Crystal record: Fr3KBr3Cl (Amm2)

Fr3KBr3Cl was derived from Fr3KBr4 (Cmmm; itself a constructed crystal) by replacing 25% of the Br by Cl in an ordered pattern.

Method
We optimised the atoms and lattice with plane-wave HSE06 in VASP, keeping the symmetry. For comparison we relaxed it with r2SCAN (VASP) and the machine-learned potential PET-MAD-S 1.6+D3(BJ).

Computing times, on virtual CPUs of a shared Intel Xeon server
Method | k-points | One run
HSE06 (VASP) | 2×2×3 | 7.6 min on 2 CPUs
r2SCAN (VASP) | 3×3×5 | 4.4 min on 1 CPU
PET-MAD-S 1.6+D3(BJ) | n/a | under 1 s on 1 CPU
One run is the wall time to compute the 8-atom cell from scratch, at fixed geometry with those k-points, plus any analysis of its bands, orbitals and charges, which differs between methods. Semilocal runs correct the energies, forces and stresses of HSE06 (VASP) for a coarse k-mesh, and a single run's time leaves them out.

The formation energy's elemental references include the Br2 molecule. The HSE06 k-mesh is coarse, which can put its gap about 0.05 eV off.

Structure
The crystal is orthorhombic (Amm2). Its primitive cell in POSCAR format:
Fr3KBr3Cl
1.0
-7.1945 5.1431 0
7.1945 5.1431 0
0 0 -5.1263
K Cl Br Fr
1 1 3 3
Direct
0.4953 0.4953 0
0.2655 0.2655 0.5
0.7336 0.7336 0.5
0.7375 0.262 0
0.262 0.7375 0
0.0065 0.0065 0
0.0045 0.4952 0.5
0.4952 0.0045 0.5

K has 4 Br at 3.42 to 3.55 and 2 Cl at 3.49 Å.

Properties
Property | Method and value
Band gap (eV) | HSE06 gives 4.99, r2SCAN gives 4.41
Formation energy (eV/atom) | HSE06 gives −1.898, r2SCAN gives −2.053, PET-MAD-S 1.6+D3(BJ) gives −2.063
Volume per atom (Å³) | HSE06 gives 47.42, r2SCAN gives 46.66, PET-MAD-S 1.6+D3(BJ) gives 45.08
Bulk modulus (GPa) | HSE06 gives 11, r2SCAN gives 13, PET-MAD-S 1.6+D3(BJ) gives 12
Harmonic-mean electron mass (m_e) | r2SCAN gives 0.368

In HSE06 the gap is indirect; the conduction edge is mainly Fr s and Br s.

Stability
At 0 K, PBEsol in the program VASP finds a vibration that is very soft or unstable. Its HSE06 energy of mixing from Fr3KBr4 and Fr3KCl4 in the Cmmm structure is +5 meV/atom.